Relaxed structures: CrBi4Te7

Biaxial strain was applied to CrBi4Te7 in the (010) plane. Positive strain is tensile. Indices refer to the conventional cell of the ordered crystal (C2/m). The atoms and the rest of the lattice relaxed, so that the only stress is the imposed one.

CrBi4Te7 (C2/m), spin-polarized, relaxed in PBEsol:
{"group": "C2/m", "cell": {"a": 14.028, "b": 4.313, "c": 13.061, "beta": 104.63}, "sites": [["Bi", "4i", 0.1239, 0, 0.4251], ["Bi", "4i", 0.1848, 0.5, 0.8372], ["Cr", "2a", 0, 0, 0], ["Te", "2d", 0, 0.5, 0.5], ["Te", "4i", 0.027, 0, 0.803], ["Te", "4i", 0.1394, 0.5, 0.0492], ["Te", "4i", 0.2455, 0.5, 0.3477]]}

CrBi4Te7 (C2/m), spin-polarized, relaxed in r2SCAN:
{"group": "C2/m", "cell": {"a": 14.379, "b": 4.398, "c": 13.447, "beta": 105.01}, "sites": [["Bi", "4i", 0.1245, 0, 0.4314], ["Bi", "4i", 0.1771, 0.5, 0.8456], ["Cr", "2a", 0, 0, 0], ["Te", "2d", 0, 0.5, 0.5], ["Te", "4i", 0.0255, 0, 0.8035], ["Te", "4i", 0.1441, 0.5, 0.0521], ["Te", "4i", 0.2415, 0.5, 0.3544]]}

CrBi4Te7 (C2/m), -1.6% biaxial strain in the (010) plane, spin-polarized, relaxed in PBEsol:
{"group": "C2/m", "cell": {"a": 13.805, "b": 4.378, "c": 12.852, "beta": 104.63}, "sites": [["Bi", "4i", 0.1238, 0, 0.4257], ["Bi", "4i", 0.1868, 0.5, 0.8351], ["Cr", "2a", 0, 0, 0], ["Te", "2d", 0, 0.5, 0.5], ["Te", "4i", 0.0291, 0, 0.8023], ["Te", "4i", 0.1393, 0.5, 0.05], ["Te", "4i", 0.2431, 0.5, 0.3451]]}

CrBi4Te7 (C2/m), -1.6% biaxial strain in the (010) plane, spin-polarized, relaxed in r2SCAN:
{"group": "C2/m", "cell": {"a": 14.15, "b": 4.44, "c": 13.231, "beta": 105.0}, "sites": [["Bi", "4i", 0.124, 0, 0.4301], ["Bi", "4i", 0.1797, 0.5, 0.8427], ["Cr", "2a", 0, 0, 0], ["Te", "2d", 0, 0.5, 0.5], ["Te", "4i", 0.0271, 0, 0.8024], ["Te", "4i", 0.1441, 0.5, 0.0522], ["Te", "4i", 0.2404, 0.5, 0.3515]]}

CrBi4Te7 (C2/m), -0.8% biaxial strain in the (010) plane, spin-polarized, relaxed in PBEsol:
{"group": "C2/m", "cell": {"a": 13.917, "b": 4.345, "c": 12.956, "beta": 104.63}, "sites": [["Bi", "4i", 0.1238, 0, 0.4253], ["Bi", "4i", 0.1859, 0.5, 0.8362], ["Cr", "2a", 0, 0, 0], ["Te", "2d", 0, 0.5, 0.5], ["Te", "4i", 0.0281, 0, 0.8027], ["Te", "4i", 0.1394, 0.5, 0.0497], ["Te", "4i", 0.2444, 0.5, 0.3464]]}

CrBi4Te7 (C2/m), -0.8% biaxial strain in the (010) plane, spin-polarized, relaxed in r2SCAN:
{"group": "C2/m", "cell": {"a": 14.265, "b": 4.418, "c": 13.339, "beta": 105.0}, "sites": [["Bi", "4i", 0.1242, 0, 0.4307], ["Bi", "4i", 0.1784, 0.5, 0.8441], ["Cr", "2a", 0, 0, 0], ["Te", "2d", 0, 0.5, 0.5], ["Te", "4i", 0.0262, 0, 0.8029], ["Te", "4i", 0.1441, 0.5, 0.0521], ["Te", "4i", 0.241, 0.5, 0.353]]}

CrBi4Te7 (C2/m), +0.8% biaxial strain in the (010) plane, spin-polarized, relaxed in PBEsol:
{"group": "C2/m", "cell": {"a": 14.141, "b": 4.286, "c": 13.165, "beta": 104.63}, "sites": [["Bi", "4i", 0.124, 0, 0.4252], ["Bi", "4i", 0.1837, 0.5, 0.8381], ["Cr", "2a", 0, 0, 0], ["Te", "2d", 0, 0.5, 0.5], ["Te", "4i", 0.0261, 0, 0.8034], ["Te", "4i", 0.1394, 0.5, 0.0488], ["Te", "4i", 0.2464, 0.5, 0.3492]]}

CrBi4Te7 (C2/m), +0.8% biaxial strain in the (010) plane, spin-polarized, relaxed in r2SCAN:
{"group": "C2/m", "cell": {"a": 14.495, "b": 4.38, "c": 13.554, "beta": 105.0}, "sites": [["Bi", "4i", 0.1248, 0, 0.4323], ["Bi", "4i", 0.1757, 0.5, 0.8473], ["Cr", "2a", 0, 0, 0], ["Te", "2d", 0, 0.5, 0.5], ["Te", "4i", 0.0248, 0, 0.8041], ["Te", "4i", 0.144, 0.5, 0.0521], ["Te", "4i", 0.2418, 0.5, 0.356]]}

CrBi4Te7 (C2/m), +1.6% biaxial strain in the (010) plane, spin-polarized, relaxed in PBEsol:
{"group": "C2/m", "cell": {"a": 14.254, "b": 4.26, "c": 13.27, "beta": 104.63}, "sites": [["Bi", "4i", 0.1242, 0, 0.4255], ["Bi", "4i", 0.1824, 0.5, 0.8392], ["Cr", "2a", 0, 0, 0], ["Te", "2d", 0, 0.5, 0.5], ["Te", "4i", 0.0252, 0, 0.8038], ["Te", "4i", 0.1393, 0.5, 0.0484], ["Te", "4i", 0.2471, 0.5, 0.3506]]}

CrBi4Te7 (C2/m), +1.6% biaxial strain in the (010) plane, spin-polarized, relaxed in r2SCAN:
{"group": "C2/m", "cell": {"a": 14.61, "b": 4.363, "c": 13.661, "beta": 105.0}, "sites": [["Bi", "4i", 0.125, 0, 0.4333], ["Bi", "4i", 0.1745, 0.5, 0.8489], ["Cr", "2a", 0, 0, 0], ["Te", "2d", 0, 0.5, 0.5], ["Te", "4i", 0.0243, 0, 0.8049], ["Te", "4i", 0.1439, 0.5, 0.0522], ["Te", "4i", 0.242, 0.5, 0.3574]]}

CrBi4Te7 (C2/m), +1.6% biaxial strain in the (010) plane, other dimensions held, spin-polarized, relaxed in PBEsol:
{"group": "C2/m", "cell": {"a": 14.254, "b": 4.314, "c": 13.27, "beta": 104.63}, "sites": [["Bi", "4i", 0.1239, 0, 0.4263], ["Bi", "4i", 0.1823, 0.5, 0.8404], ["Cr", "2a", 0, 0, 0], ["Te", "2d", 0, 0.5, 0.5], ["Te", "4i", 0.0265, 0, 0.8042], ["Te", "4i", 0.1394, 0.5, 0.0491], ["Te", "4i", 0.2457, 0.5, 0.3513]]}

CrBi4Te7 (C2/m), +1.6% biaxial strain in the (010) plane, other dimensions held, spin-polarized, relaxed in r2SCAN:
{"group": "C2/m", "cell": {"a": 14.61, "b": 4.398, "c": 13.661, "beta": 105.0}, "sites": [["Bi", "4i", 0.1249, 0, 0.4337], ["Bi", "4i", 0.1744, 0.5, 0.8496], ["Cr", "2a", 0, 0, 0], ["Te", "2d", 0, 0.5, 0.5], ["Te", "4i", 0.0252, 0, 0.8053], ["Te", "4i", 0.1439, 0.5, 0.0527], ["Te", "4i", 0.2412, 0.5, 0.3579]]}
